Relaxed point defects in Mg2GeSiN4 (Pmn21)

Each is one defect in a periodic cell, named by the atoms that it adds and removes. Nearby atoms may have rearranged, and its site needn't be the most stable one. Unless it was free, the lattice is the bulk crystal's, which may come from another functional.

Ag in place of one Si atom (AgGe8Mg16N32Si7, charge -1, atomic moments summing to 1.6 μB), relaxed in r2SCAN:
64
Lattice="6.137 5.7014 -5.0826 6.137 -5.7014 -5.0826 -6.137 5.7014 -5.0826" pbc="T T T"
Mg 4.593 4.723 -12.723
N 4.524 6.746 -12.292
N 3.075 3.538 -12.069
N 6.137 3.659 -11.945
Mg 4.58 1.036 -10.199
Mg 7.694 1.039 -10.199
Ge 3.059 3.711 -10.214
Si 6.137 3.76 -10.212
Mg 4.579 6.626 -10.206
Mg 1.532 6.656 -10.155
Mg 1.566 0.919 -10.134
Mg 10.704 0.919 -10.132
N 1.46 4.634 -9.746
N 4.659 4.62 -9.727
N -0.001 2.109 -9.598
N 0.001 7.832 -9.554
N 6.137 2.159 -9.534
N 3.056 2.074 -9.39
N 9.215 2.077 -9.389
N 3.074 7.737 -9.405
Ge -0.001 1.955 -7.728
Si 3.076 1.954 -7.668
Ge 6.136 1.991 -7.667
Si 9.198 1.954 -7.668
Si 3.074 7.645 -7.67
Ge 0 7.702 -7.691
Mg 1.543 -0.976 -7.641
Mg 4.579 -0.949 -7.607
Mg 7.696 -0.948 -7.61
Mg 4.604 4.741 -7.635
Mg -1.571 4.757 -7.636
Mg 1.571 4.757 -7.63
N 1.613 1.047 -7.209
N 4.54 1.085 -7.152
N 7.733 1.087 -7.151
N -1.591 6.781 -7.204
N 1.591 6.783 -7.204
N -0.001 3.666 -7.129
N 4.493 6.741 -7.123
N 3.061 -2.162 -6.988
N -3.082 3.55 -6.987
N 3.082 3.55 -6.988
N 6.138 -2.069 -6.891
N 6.138 3.66 -6.877
Si 6.136 -1.97 -5.152
Ge 3.076 -1.991 -5.133
Mg 1.556 0.927 -5.122
Mg 4.604 0.958 -5.073
Ge -3.135 3.718 -5.122
Ge 3.136 3.721 -5.122
Si 6.138 3.733 -5.143
Ag 0.003 3.85 -5.012
N 4.674 -1.064 -4.668
N 1.478 -1.08 -4.643
N -4.732 4.611 -4.625
N 4.735 4.611 -4.625
N -1.849 4.879 -4.536
N 1.853 4.884 -4.536
N -0.002 1.835 -4.365
N 3.062 2.038 -4.323
Mg 1.534 -0.959 -2.551
Si 3.063 1.943 -2.588
Ge -0.002 1.913 -2.547
N 1.643 1.041 -2.042

Ag in place of one Si atom (AgGe8Mg16N32Si7, charge +1), relaxed in r2SCAN:
64
Lattice="6.137 5.7014 -5.0826 6.137 -5.7014 -5.0826 -6.137 5.7014 -5.0826" pbc="T T T"
Mg 4.596 4.713 -12.717
N 4.523 6.735 -12.291
N 3.069 3.544 -12.07
N 6.137 3.655 -11.94
Mg 1.559 0.935 -10.15
Mg 10.715 0.935 -10.151
Mg 4.585 1.062 -10.198
Mg 7.688 1.061 -10.199
Ge 3.062 3.712 -10.211
Si 6.136 3.757 -10.208
Mg 4.557 6.594 -10.222
Mg 1.529 6.666 -10.148
N 1.458 4.638 -9.743
N 4.66 4.618 -9.72
N 0 2.123 -9.59
N 6.137 2.16 -9.527
N 0 7.846 -9.538
N 3.049 2.069 -9.393
N 9.224 2.068 -9.394
N 3.094 7.747 -9.408
Ge 0.001 1.885 -7.736
Si 3.073 1.95 -7.67
Si 9.202 1.95 -7.671
Ge 6.137 1.995 -7.665
Mg -1.566 4.764 -7.652
Mg 1.566 4.764 -7.651
Ge 0 7.703 -7.678
Si 3.076 7.655 -7.671
Mg 1.54 -0.988 -7.634
Mg 4.576 -0.922 -7.559
Mg 7.697 -0.923 -7.559
Mg 4.603 4.735 -7.637
N 1.615 1.034 -7.209
N -1.6 6.776 -7.203
N 1.601 6.777 -7.203
N 4.524 6.753 -7.163
N 4.537 1.097 -7.146
N 7.739 1.097 -7.146
N 3.068 -2.157 -6.988
N -3.059 3.555 -6.989
N 0.001 3.592 -7.039
N 3.059 3.555 -6.988
N 6.137 -2.05 -6.894
N 6.137 3.663 -6.871
Ge 3.074 -1.991 -5.129
Si 6.137 -1.958 -5.15
Mg 1.581 0.891 -5.14
Mg 4.609 0.965 -5.064
Ge -3.125 3.711 -5.131
Ge 3.122 3.711 -5.13
Si 6.136 3.732 -5.146
Ag -0.005 3.796 -5.042
N 4.678 -1.064 -4.661
N 1.475 -1.085 -4.638
N -4.712 4.627 -4.631
N 4.709 4.627 -4.631
N -1.749 4.856 -4.543
N 1.743 4.852 -4.543
N 0.002 1.878 -4.415
N 3.042 2.045 -4.325
Mg 1.533 -0.966 -2.554
Si 3.062 1.953 -2.588
Ge 0.001 1.948 -2.529
N 1.615 1.051 -2.079

Ag in place of one Si atom (AgGe8Mg16N32Si7, charge -2, atomic moments summing to 0.8 μB), loosely relaxed in r2SCAN:
64
Lattice="6.137 5.7014 -5.0826 6.137 -5.7014 -5.0826 -6.137 5.7014 -5.0826" pbc="T T T"
Mg 4.587 4.73 -12.732
N 4.52 6.751 -12.287
N 3.077 3.54 -12.064
N 6.137 3.667 -11.948
Mg 4.58 1.021 -10.186
Mg 7.693 1.021 -10.187
Ge 3.059 3.718 -10.211
Si 6.136 3.772 -10.214
Mg 1.53 6.647 -10.159
Mg 4.591 6.666 -10.188
Mg 1.578 0.908 -10.127
Mg 10.696 0.908 -10.127
N 1.46 4.634 -9.735
N 4.66 4.635 -9.728
N 0 2.104 -9.591
N -0.001 7.819 -9.558
N 6.136 2.17 -9.536
N 3.06 2.085 -9.388
N 9.213 2.085 -9.388
N 3.052 7.733 -9.399
Ge 0 1.969 -7.715
Si 3.08 1.955 -7.669
Ge 6.137 1.99 -7.67
Si 9.194 1.955 -7.669
Si 3.069 7.643 -7.665
Ge 0 7.702 -7.691
Mg 1.55 -0.971 -7.65
Mg 4.574 -0.959 -7.637
Mg 7.697 -0.96 -7.64
Mg 4.606 4.749 -7.632
Mg -1.578 4.756 -7.604
Mg 1.579 4.756 -7.605
N 1.618 1.05 -7.205
N 4.545 1.08 -7.154
N 7.729 1.08 -7.155
N -1.586 6.787 -7.193
N 1.585 6.787 -7.193
N 0.001 3.682 -7.146
N 4.487 6.745 -7.117
N 3.058 -2.162 -6.98
N -3.098 3.545 -6.984
N 3.098 3.544 -6.985
N 6.137 -2.065 -6.883
N 6.137 3.657 -6.881
Ge 3.076 -1.984 -5.128
Si 6.136 -1.975 -5.145
Mg 4.605 0.946 -5.077
Mg 1.544 0.965 -5.106
Ge -3.156 3.724 -5.109
Ge 3.153 3.723 -5.111
Si 6.135 3.726 -5.142
Ag -0.005 4.037 -5.03
N 4.675 -1.067 -4.652
N 1.476 -1.066 -4.644
N -4.758 4.599 -4.627
N 4.754 4.598 -4.627
N -1.943 4.901 -4.523
N 1.936 4.899 -4.529
N -0.001 1.879 -4.376
N 3.083 2.031 -4.316
Ge -0.001 1.926 -2.583
Si 3.067 1.942 -2.582
Mg 1.531 -0.952 -2.549
N 1.649 1.043 -2.034

Ag in place of one Si atom (AgGe8Mg16N32Si7, atomic moments summing to 2.3 μB), relaxed in r2SCAN:
64
Lattice="6.137 5.7014 -5.0826 6.137 -5.7014 -5.0826 -6.137 5.7014 -5.0826" pbc="T T T"
Mg 4.602 4.727 -12.712
N 4.532 6.758 -12.283
N 3.082 3.536 -12.069
N 6.137 3.651 -11.945
Mg 4.577 1.03 -10.196
Mg 7.696 1.03 -10.196
Ge 3.066 3.707 -10.215
Si 6.136 3.752 -10.215
Mg 4.572 6.635 -10.202
Mg 1.527 6.654 -10.162
Mg 1.554 0.93 -10.143
Mg 10.719 0.93 -10.142
N 1.468 4.635 -9.752
N 4.667 4.626 -9.725
N -0.001 2.121 -9.593
N 6.136 2.149 -9.535
N 0 7.835 -9.548
N 3.054 2.064 -9.393
N 9.219 2.065 -9.393
N 3.067 7.732 -9.405
Ge 0 1.956 -7.729
Si 3.074 1.952 -7.669
Ge 6.137 1.987 -7.669
Si 9.2 1.953 -7.67
Mg -1.587 4.764 -7.659
Mg 1.587 4.765 -7.658
Si 3.067 7.645 -7.669
Ge 0 7.695 -7.686
Mg 1.534 -0.974 -7.63
Mg 4.57 -0.952 -7.574
Mg 7.704 -0.952 -7.576
Mg 4.61 4.736 -7.636
N 1.605 1.057 -7.199
N 4.537 1.08 -7.163
N 7.738 1.08 -7.163
N -1.594 6.772 -7.195
N 1.594 6.773 -7.195
N 0 3.689 -7.138
N 4.507 6.745 -7.142
N 3.055 -2.165 -6.987
N 3.083 3.55 -6.99
N -3.083 3.55 -6.99
N 6.137 -2.05 -6.882
N 6.137 3.654 -6.871
Ge 3.069 -1.994 -5.133
Si 6.137 -1.958 -5.142
Mg 1.565 0.934 -5.118
Mg 4.61 0.953 -5.08
Ge -3.163 3.696 -5.13
Ge 3.163 3.696 -5.131
Si 6.137 3.733 -5.139
Ag 0 3.887 -5.046
N 4.667 -1.066 -4.67
N 1.468 -1.076 -4.642
N -4.728 4.621 -4.624
N 4.727 4.621 -4.624
N -1.819 4.816 -4.536
N 1.819 4.817 -4.537
N -0.001 1.924 -4.357
N 3.069 2.031 -4.323
Mg 1.527 -0.965 -2.553
Si 3.07 1.943 -2.586
Ge 0 1.942 -2.509
N 1.63 1.044 -2.059

Mn in place of one Si atom (Ge8Mg16MnN32Si7, charge +3, atomic moments summing to 1.8 μB), relaxed in r2SCAN:
64
Lattice="6.137 5.7014 -5.0826 6.137 -5.7014 -5.0826 -6.137 5.7014 -5.0826" pbc="T T T"
Mg 4.602 4.746 -12.718
N 4.54 6.768 -12.26
N 3.069 3.547 -12.073
N 6.137 3.644 -11.94
Mg 1.535 0.944 -10.181
Mg 10.739 0.944 -10.181
Mg 4.602 0.99 -10.18
Mg 7.672 0.99 -10.18
Ge 3.068 3.719 -10.203
Si 6.136 3.762 -10.201
Mg 4.581 6.631 -10.184
Mg 1.529 6.658 -10.174
N 1.466 4.639 -9.721
N 4.671 4.632 -9.725
N 0 2.158 -9.531
N 6.137 2.155 -9.529
N 0 7.848 -9.536
N 3.056 2.047 -9.407
N 9.217 2.047 -9.407
N 3.086 7.743 -9.405
Ge 0 1.92 -7.684
Si 3.065 1.945 -7.672
Si 9.209 1.945 -7.672
Ge 6.137 1.992 -7.66
Mg -1.564 4.781 -7.653
Mg 1.564 4.781 -7.653
Si 3.07 7.644 -7.671
Ge 0 7.679 -7.679
Mg 1.534 -0.955 -7.635
Mg 4.594 -0.94 -7.585
Mg 7.68 -0.94 -7.584
Mg 4.609 4.738 -7.635
N 1.598 1.067 -7.178
N 4.529 1.07 -7.192
N 7.746 1.07 -7.192
N -1.606 6.771 -7.175
N 1.606 6.772 -7.175
N 4.545 6.768 -7.195
N 3.067 -2.154 -6.991
N -3.051 3.554 -6.998
N 3.051 3.554 -6.998
N 6.137 3.652 -6.861
N 6.137 -2.037 -6.848
N 0 3.645 -6.837
Ge 3.068 -1.983 -5.121
Si 6.136 -1.927 -5.108
Mg 1.556 0.93 -5.101
Mg 4.608 0.957 -5.091
Ge -3.131 3.681 -5.147
Ge 3.131 3.681 -5.147
Si 6.137 3.746 -5.132
Mn 0 3.794 -5.118
N 1.464 -1.069 -4.643
N 4.669 -1.062 -4.638
N -4.678 4.637 -4.637
N -1.495 4.622 -4.646
N 1.494 4.622 -4.646
N 4.677 4.637 -4.637
N 0 2.204 -4.443
N 3.05 2.041 -4.322
Mg 1.527 -0.963 -2.553
Si 3.067 1.943 -2.588
Ge 0 1.985 -2.516
N 1.592 1.067 -2.112

Mn in place of one Si atom (Ge8Mg16MnN32Si7, charge +1, atomic moments summing to 1.9 μB), relaxed in r2SCAN:
64
Lattice="6.137 5.7014 -5.0826 6.137 -5.7014 -5.0826 -6.137 5.7014 -5.0826" pbc="T T T"
Mg 4.602 4.734 -12.703
N 4.536 6.768 -12.262
N 3.068 3.55 -12.077
N 6.137 3.654 -11.947
Mg 1.534 0.957 -10.167
Mg 4.6 0.996 -10.176
Mg 7.674 0.996 -10.176
Mg 10.739 0.957 -10.167
Ge 3.068 3.708 -10.213
Si 6.136 3.752 -10.216
Mg 4.584 6.648 -10.178
Mg 1.527 6.657 -10.167
N 1.465 4.634 -9.719
N 4.67 4.634 -9.726
N 0 2.148 -9.537
N 6.137 2.152 -9.535
N 0 7.847 -9.537
N 3.059 2.046 -9.406
N 9.214 2.046 -9.406
N 3.07 7.74 -9.406
Ge 0 1.949 -7.686
Si 3.07 1.948 -7.677
Si 9.205 1.948 -7.677
Ge 6.137 1.991 -7.673
Ge 0 7.695 -7.674
Si 3.067 7.654 -7.671
Mg 1.534 -0.967 -7.62
Mg 4.593 -0.958 -7.589
Mg 7.68 -0.958 -7.589
Mg 4.609 4.737 -7.635
Mg -1.562 4.761 -7.636
Mg 1.562 4.761 -7.636
N 1.601 1.066 -7.179
N 4.533 1.066 -7.185
N 7.742 1.066 -7.185
N -1.604 6.771 -7.18
N 1.605 6.771 -7.18
N 4.54 6.767 -7.187
N 3.069 -2.151 -6.994
N -3.07 3.552 -6.999
N 3.07 3.551 -6.999
N 6.137 -2.038 -6.856
N 0 3.659 -6.879
N 6.137 3.653 -6.863
Ge 3.068 -1.993 -5.13
Si 6.136 -1.945 -5.121
Mg 1.553 0.947 -5.095
Mg 4.61 0.956 -5.084
Ge -3.118 3.687 -5.143
Ge 3.117 3.687 -5.143
Si 6.137 3.744 -5.133
Mn -0.001 3.795 -5.113
N 1.465 -1.067 -4.643
N 4.67 -1.067 -4.637
N -4.682 4.637 -4.635
N 4.681 4.637 -4.635
N -1.522 4.65 -4.633
N 1.521 4.65 -4.633
N 0 2.157 -4.445
N 3.066 2.039 -4.324
Mg 1.528 -0.965 -2.552
Si 3.07 1.952 -2.588
Ge 0 1.992 -2.54
N 1.598 1.066 -2.105

Mn in place of one Si atom (Ge8Mg16MnN32Si7, charge -1, atomic moments summing to 3.7 μB), relaxed in r2SCAN:
64
Lattice="6.137 5.7014 -5.0826 6.137 -5.7014 -5.0826 -6.137 5.7014 -5.0826" pbc="T T T"
Mg 4.598 4.733 -12.717
N 4.525 6.757 -12.279
N 3.073 3.547 -12.072
N 6.137 3.659 -11.945
Mg 4.583 0.992 -10.175
Mg 7.691 0.991 -10.175
Ge 3.062 3.711 -10.211
Si 6.137 3.756 -10.212
Mg 1.531 6.655 -10.16
Mg 4.592 6.657 -10.18
Mg 1.546 0.938 -10.149
Mg 10.728 0.938 -10.15
N 1.46 4.633 -9.725
N 4.664 4.628 -9.724
N 0 2.131 -9.563
N 6.137 2.152 -9.537
N 0 7.837 -9.547
N 3.059 2.062 -9.396
N 9.215 2.061 -9.397
N 3.057 7.74 -9.403
Ge 0 1.977 -7.693
Si 3.075 1.953 -7.668
Ge 6.137 1.99 -7.671
Si 9.199 1.953 -7.668
Si 3.069 7.648 -7.672
Ge 0 7.696 -7.681
Mg 1.538 -0.968 -7.635
Mg 4.581 -0.957 -7.637
Mg 7.693 -0.956 -7.636
Mg -1.558 4.745 -7.606
Mg 1.557 4.745 -7.607
Mg 4.604 4.744 -7.629
N 1.612 1.056 -7.196
N 4.54 1.072 -7.167
N 7.734 1.072 -7.167
N -1.594 6.778 -7.187
N 1.596 6.778 -7.187
N 4.514 6.758 -7.151
N 3.063 -2.154 -6.989
N -3.089 3.548 -6.99
N 3.088 3.548 -6.99
N -0.001 3.66 -6.969
N 6.137 -2.051 -6.883
N 6.137 3.656 -6.872
Ge 3.074 -1.991 -5.129
Si 6.136 -1.96 -5.144
Mg 1.546 0.955 -5.097
Mg 4.607 0.953 -5.078
Ge -3.111 3.725 -5.117
Ge 3.109 3.724 -5.116
Si 6.136 3.742 -5.135
Mn -0.001 3.816 -5.114
N 1.472 -1.073 -4.642
N 4.675 -1.069 -4.642
N -4.718 4.622 -4.631
N 4.716 4.622 -4.632
N -1.679 4.755 -4.607
N 1.677 4.755 -4.605
N 0.001 1.992 -4.427
N 3.08 2.038 -4.32
Si 3.069 1.946 -2.589
Ge 0.001 1.956 -2.596
Mg 1.532 -0.958 -2.547
N 1.624 1.056 -2.068

Mn in place of one Si atom (Ge8Mg16MnN32Si7, charge -3, atomic moments summing to 3.9 μB), loosely relaxed in r2SCAN:
64
Lattice="6.137 5.7014 -5.0826 6.137 -5.7014 -5.0826 -6.137 5.7014 -5.0826" pbc="T T T"
Mg 4.589 4.738 -12.716
N 4.515 6.753 -12.285
N 3.078 3.532 -12.073
N 6.137 3.667 -11.953
Mg 4.584 0.989 -10.182
Mg 7.689 0.989 -10.181
Ge 3.061 3.728 -10.208
Si 6.137 3.776 -10.218
Mg 1.533 6.642 -10.17
Mg 4.613 6.682 -10.183
Mg 1.559 0.924 -10.138
Mg 10.715 0.924 -10.138
N 1.452 4.639 -9.734
N 4.677 4.648 -9.731
N 0 2.112 -9.597
N 0 7.827 -9.561
N 6.137 2.167 -9.545
N 3.065 2.067 -9.398
N 9.208 2.066 -9.398
N 3.051 7.728 -9.402
Si 3.076 1.944 -7.671
Si 9.198 1.944 -7.671
Ge 0 2.013 -7.704
Ge 6.137 1.981 -7.67
Si 3.063 7.63 -7.667
Ge 0 7.688 -7.683
Mg 1.547 -0.963 -7.633
Mg 4.586 -0.973 -7.648
Mg 7.688 -0.972 -7.648
Mg -1.554 4.738 -7.612
Mg 1.553 4.738 -7.612
Mg 4.602 4.745 -7.643
N 1.623 1.052 -7.202
N 4.535 1.066 -7.167
N 7.74 1.066 -7.167
N -1.593 6.772 -7.188
N 1.593 6.772 -7.188
N 0 3.684 -7.058
N 4.471 6.729 -7.123
N 3.059 -2.17 -6.991
N -3.101 3.539 -6.995
N 3.101 3.539 -6.996
N 6.137 -2.061 -6.874
N 6.137 3.66 -6.877
Ge 3.075 -1.973 -5.125
Si 6.136 -1.964 -5.14
Mg 4.604 0.941 -5.087
Mg 1.524 0.981 -5.1
Ge -3.124 3.722 -5.116
Ge 3.122 3.722 -5.116
Si 6.136 3.735 -5.138
Mn -0.001 3.913 -5.056
N 4.683 -1.063 -4.651
N 1.459 -1.053 -4.648
N -4.735 4.609 -4.625
N 4.733 4.609 -4.626
N -1.775 4.797 -4.573
N 1.773 4.797 -4.573
N 0 1.996 -4.368
N 3.086 2.027 -4.319
Mg 1.535 -0.956 -2.561
Ge 0 1.922 -2.563
Si 3.075 1.929 -2.584
N 1.666 1.028 -2.04

Mn in place of one Si atom (Ge8Mg16MnN32Si7, charge -2, atomic moments summing to 4.5 μB), loosely relaxed in r2SCAN:
64
Lattice="6.137 5.7014 -5.0826 6.137 -5.7014 -5.0826 -6.137 5.7014 -5.0826" pbc="T T T"
Mg 4.593 4.736 -12.722
N 4.525 6.756 -12.287
N 3.079 3.538 -12.07
N 6.137 3.66 -11.95
Mg 4.581 0.989 -10.182
Mg 7.693 0.989 -10.182
Ge 3.062 3.712 -10.214
Si 6.137 3.76 -10.216
Mg 1.534 6.647 -10.165
Mg 4.607 6.677 -10.183
Mg 1.558 0.923 -10.137
Mg 10.716 0.923 -10.138
N 1.467 4.633 -9.738
N 4.666 4.633 -9.73
N 0 2.106 -9.597
N 0 7.826 -9.557
N 6.137 2.156 -9.54
N 3.064 2.067 -9.395
N 9.209 2.067 -9.396
N 3.053 7.733 -9.403
Ge 0 2.019 -7.714
Si 3.074 1.952 -7.669
Ge 6.137 1.987 -7.672
Si 9.2 1.952 -7.669
Si 3.067 7.64 -7.67
Ge 0 7.694 -7.688
Mg 1.544 -0.965 -7.639
Mg 4.586 -0.969 -7.644
Mg 7.688 -0.969 -7.644
Mg -1.551 4.736 -7.608
Mg 1.551 4.736 -7.609
Mg 4.602 4.745 -7.633
N 1.613 1.056 -7.204
N 4.543 1.074 -7.165
N 7.732 1.075 -7.164
N -1.588 6.779 -7.192
N 1.589 6.779 -7.192
N 0 3.68 -7.061
N 4.49 6.743 -7.127
N 3.058 -2.163 -6.987
N -3.099 3.544 -6.991
N 3.098 3.544 -6.991
N 6.137 -2.063 -6.871
N 6.137 3.657 -6.878
Ge 3.075 -1.989 -5.131
Si 6.136 -1.971 -5.137
Mg 4.603 0.946 -5.082
Mg 1.53 0.975 -5.1
Ge -3.118 3.728 -5.114
Ge 3.117 3.728 -5.114
Si 6.136 3.735 -5.139
Mn -0.001 3.887 -5.058
N 4.668 -1.069 -4.655
N 1.47 -1.068 -4.647
N -4.732 4.609 -4.628
N 4.731 4.609 -4.629
N -1.77 4.799 -4.568
N 1.768 4.799 -4.567
N 0 1.97 -4.372
N 3.083 2.032 -4.32
Mg 1.535 -0.956 -2.551
Ge 0 1.937 -2.575
Si 3.07 1.939 -2.588
N 1.648 1.041 -2.044

Mn in place of one Si atom (Ge8Mg16MnN32Si7, atomic moments summing to 2.8 μB), loosely relaxed in r2SCAN:
64
Lattice="6.137 5.7014 -5.0826 6.137 -5.7014 -5.0826 -6.137 5.7014 -5.0826" pbc="T T T"
Mg 4.598 4.729 -12.713
N 4.53 6.753 -12.276
N 3.065 3.552 -12.077
N 6.138 3.658 -11.945
Mg 1.544 0.95 -10.159
Mg 10.735 0.949 -10.164
Mg 4.591 1.013 -10.179
Mg 7.675 0.998 -10.178
Ge 3.061 3.714 -10.213
Si 6.138 3.756 -10.212
Mg 4.589 6.641 -10.187
Mg 1.533 6.665 -10.16
N 1.458 4.636 -9.724
N 4.665 4.629 -9.725
N 0.001 2.135 -9.552
N 6.138 2.157 -9.532
N 0 7.849 -9.541
N 9.213 2.048 -9.401
N 3.057 2.061 -9.399
N 3.075 7.751 -9.409
Ge 0.005 1.949 -7.69
Si 3.071 1.951 -7.671
Ge 6.137 1.995 -7.668
Si 9.206 1.951 -7.671
Ge 0.002 7.698 -7.677
Si 3.075 7.653 -7.675
Mg 1.541 -0.974 -7.631
Mg 4.591 -0.944 -7.611
Mg 7.677 -0.949 -7.608
Mg -1.546 4.748 -7.614
Mg 1.542 4.746 -7.619
Mg 4.601 4.739 -7.632
N 1.614 1.048 -7.194
N 4.537 1.079 -7.166
N 7.74 1.076 -7.171
N -1.599 6.777 -7.19
N 1.604 6.774 -7.19
N 4.532 6.762 -7.176
N 3.072 -2.152 -6.993
N -3.07 3.552 -6.993
N 3.066 3.553 -6.993
N 6.134 -2.051 -6.874
N -0.002 3.625 -6.898
N 6.136 3.662 -6.868
Ge 3.075 -1.996 -5.129
Si 6.136 -1.958 -5.135
Mg 1.558 0.93 -5.106
Mg 4.608 0.959 -5.074
Ge -3.09 3.721 -5.129
Ge 3.088 3.71 -5.129
Si 6.134 3.747 -5.136
Mn -0.012 3.774 -5.085
N 1.474 -1.078 -4.64
N 4.675 -1.07 -4.637
N -4.694 4.631 -4.636
N 4.684 4.631 -4.637
N -1.582 4.749 -4.612
N 1.556 4.715 -4.616
N 0.012 2.034 -4.458
N 3.064 2.042 -4.323
Ge 0.004 1.969 -2.581
Si 3.065 1.951 -2.59
Mg 1.535 -0.961 -2.548
N 1.611 1.061 -2.087

Mn in place of one Si atom (Ge8Mg16MnN32Si7, charge +2, atomic moments summing to 1 μB), relaxed in r2SCAN:
64
Lattice="6.137 5.7014 -5.0826 6.137 -5.7014 -5.0826 -6.137 5.7014 -5.0826" pbc="T T T"
Mg 4.602 4.727 -12.703
N 4.54 6.764 -12.258
N 3.063 3.553 -12.079
N 6.137 3.655 -11.945
Mg 1.535 0.956 -10.171
Mg 4.602 1.007 -10.173
Mg 7.672 1.007 -10.173
Mg 10.739 0.957 -10.171
Ge 3.068 3.708 -10.215
Si 6.137 3.75 -10.215
Mg 4.584 6.628 -10.183
Mg 1.528 6.657 -10.171
N 1.465 4.637 -9.721
N 4.669 4.629 -9.725
N 0 2.152 -9.533
N 6.137 2.151 -9.533
N 0 7.847 -9.535
N 3.055 2.046 -9.408
N 9.217 2.046 -9.408
N 3.089 7.741 -9.406
Ge 0 1.916 -7.694
Si 3.064 1.942 -7.683
Si 9.21 1.942 -7.683
Ge 6.137 1.991 -7.675
Mg -1.565 4.781 -7.656
Mg 1.565 4.781 -7.656
Ge 0 7.701 -7.67
Si 3.069 7.658 -7.665
Mg 1.534 -0.974 -7.62
Mg 4.594 -0.95 -7.57
Mg 7.679 -0.95 -7.57
Mg 4.61 4.737 -7.639
N 1.597 1.063 -7.176
N 4.528 1.071 -7.188
N 7.746 1.071 -7.188
N -1.605 6.771 -7.178
N 1.606 6.772 -7.178
N 4.544 6.769 -7.195
N 3.074 -2.148 -6.996
N -3.051 3.552 -6.999
N 3.05 3.552 -6.999
N 6.137 -2.031 -6.852
N 6.137 3.651 -6.861
N 0 3.645 -6.839
Ge 3.068 -1.992 -5.132
Si 6.136 -1.94 -5.117
Mg 1.553 0.927 -5.101
Mg 4.609 0.956 -5.088
Ge -3.129 3.681 -5.147
Ge 3.129 3.681 -5.147
Si 6.137 3.743 -5.132
Mn 0 3.796 -5.118
N 1.466 -1.071 -4.642
N 4.67 -1.064 -4.638
N -4.678 4.637 -4.638
N -1.495 4.627 -4.646
N 1.494 4.626 -4.646
N 4.676 4.637 -4.638
N 0 2.205 -4.441
N 3.047 2.04 -4.322
Mg 1.527 -0.964 -2.556
Si 3.068 1.956 -2.582
Ge 0 1.997 -2.507
N 1.593 1.067 -2.112

Ru in place of one Si atom (Ge8Mg16N32RuSi7, charge -2, atomic moments summing to 3.3 μB), loosely relaxed in r2SCAN:
64
Lattice="6.137 5.7014 -5.0826 6.137 -5.7014 -5.0826 -6.137 5.7014 -5.0826" pbc="T T T"
Mg 4.584 4.73 -12.724
N 4.515 6.747 -12.287
N 3.067 3.536 -12.075
N 6.138 3.663 -11.958
Mg 4.615 0.985 -10.18
Mg 7.659 0.986 -10.179
Ge 3.063 3.71 -10.217
Si 6.136 3.78 -10.225
Mg 1.53 6.619 -10.168
Mg 4.622 6.709 -10.188
Mg 1.565 0.914 -10.14
Mg 10.71 0.914 -10.142
N 1.468 4.617 -9.712
N 4.665 4.656 -9.746
N 0 2.091 -9.566
N 0 7.81 -9.562
N 6.137 2.193 -9.536
N 3.076 2.059 -9.408
N 9.198 2.059 -9.409
N 3.043 7.71 -9.407
Mg 4.612 -0.98 -7.654
Mg 7.661 -0.98 -7.659
Si 3.081 1.934 -7.683
Si 9.193 1.935 -7.684
Ge 0 2.002 -7.685
Ge 6.137 1.98 -7.679
Mg 4.607 4.741 -7.652
Si 3.067 7.635 -7.671
Ge 0 7.691 -7.689
Mg 1.554 -0.972 -7.645
Mg -1.552 4.738 -7.589
Mg 1.552 4.738 -7.584
N 1.622 1.045 -7.204
N 4.546 1.06 -7.171
N 7.729 1.06 -7.172
N -1.59 6.781 -7.192
N 1.59 6.781 -7.191
N 4.496 6.737 -7.14
N 3.069 -2.167 -6.991
N -3.109 3.529 -7.011
N 3.109 3.529 -7.012
N -0.001 3.676 -7.019
N 6.137 3.65 -6.882
N 6.138 -2.083 -6.827
Ge 3.073 -1.991 -5.134
Si 6.137 -1.99 -5.104
Mg 4.607 0.919 -5.085
Mg 1.515 1.007 -5.105
Ge -3.19 3.68 -5.142
Ge 3.188 3.679 -5.143
Si 6.135 3.718 -5.145
Ru -0.003 4.186 -4.945
N 1.47 -1.046 -4.662
N 4.668 -1.084 -4.63
N -4.753 4.599 -4.631
N 4.75 4.6 -4.63
N -1.911 4.805 -4.575
N 1.906 4.804 -4.581
N 0 2.077 -4.38
N 3.092 2.009 -4.323
Mg 1.53 -0.961 -2.567
Ge 0.001 1.95 -2.569
Si 3.069 1.934 -2.587
N 1.642 1.034 -2.055
